Computed properties of Tl2MnSiTe4 (I-42m)

This crystal was built from Tl2MnSiSe4 (I-42m; itself a constructed crystal) by replacing Se by Te.

How was it computed?
HSE06: hybrid DFT (our DFT code), gave the structure
r2SCAN: meta-GGA DFT (our DFT code), relaxed for itself
SevenNet-l3i5: machine-learned potential, relaxed for itself

Computing times, on virtual CPUs of a shared AMD EPYC server
Method | k-points | One run
HSE06 (our DFT code) | 4×3×3 | 60 s on 8 CPUs
r2SCAN (our DFT code) | 4×3×3 | 75 s on 2 CPUs
r2SCAN+rVV10 (our DFT code) | 4×3×3 | 37 s on 2 CPUs
MS-B86bl (VASP) | 4×3×3 | not given
HISS (our DFT code) | 3×2×2 | 61 s on 4 CPUs
SevenNet-l3i5 | n/a | under 1 s on 1 CPU
PBEsol+DMFT (w2dynamics) | 6×6×6 | not given
One run is the wall time to compute the 16-atom cell from scratch, at fixed geometry with those k-points, plus any analysis of its bands, orbitals and charges, which differs between methods. Semilocal runs correct the energies, forces and stresses of HISS (our DFT code) for a coarse k-mesh, and a single run's time leaves them out. DMFT's k-points and times are for primitive cells, which can have fewer atoms, and one run covers its bands and all the iterations of its loop.

Spin-orbit coupling is left out of the properties listed below, though the crystal holds Te and Tl. The formation energy's elemental references include antiferromagnetic fcc Mn. Bulk Tl2MnSiTe4 was computed with one antiparallel order, which can lower its symmetry. At its relaxed geometry under PBEsol, the parallel order ends about 45 meV per magnetic atom higher, and no other order was tried.

What does the calculation predict?
Property | HSE06 | r2SCAN | SevenNet-l3i5
Band gap (eV) | 1.10 | 0.91 | n/a
Formation energy (eV/atom) | −0.405 | −0.381 | −0.222
Volume per atom (Å³) | 32.11 | 31.96 | 32.51
Bulk modulus (GPa) | n/a | n/a | 21
Harmonic-mean electron mass (m_e) | 0.394 | 0.430 | n/a
Harmonic-mean hole mass (m_e) | 0.54 | n/a | n/a

PBEsol in our DFT code disagrees on the band gap, giving 0.33 eV. WC in the program GPAW disagrees on the band gap, giving 0.46 eV. Dynamical mean-field theory (PBEsol+DMFT in w2dynamics; U = 6 eV and J = 0.76 eV on Mn d; a static U of 2 eV on Te p) describes the paramagnet at 600 K. Such results depend on U and J, and a gap is typically 0.6 eV off. The paramagnet is an insulator, whose states are 9% Mn d just below the gap and 1% just above. It has a gap of about 0.9 eV and unscreened d moments of up to 4.8 μB.

What is known of its stability?
At 0 K, PBEsol in our DFT code finds no imaginary vibration at the zone centre.

Where are the atoms?
Tetragonal, I-42m (No. 121), with a = 8.579 Å, c = 6.981 Å
Si 2b (0, 0, 1/2)
Mn 2a (0, 0, 0)
Te 8i (0.335, 0.335, 0.222)
Tl 4c (0, 1/2, 0)

Mn has 4 Te at 2.79 Å; Si has 4 Te at 2.53 Å.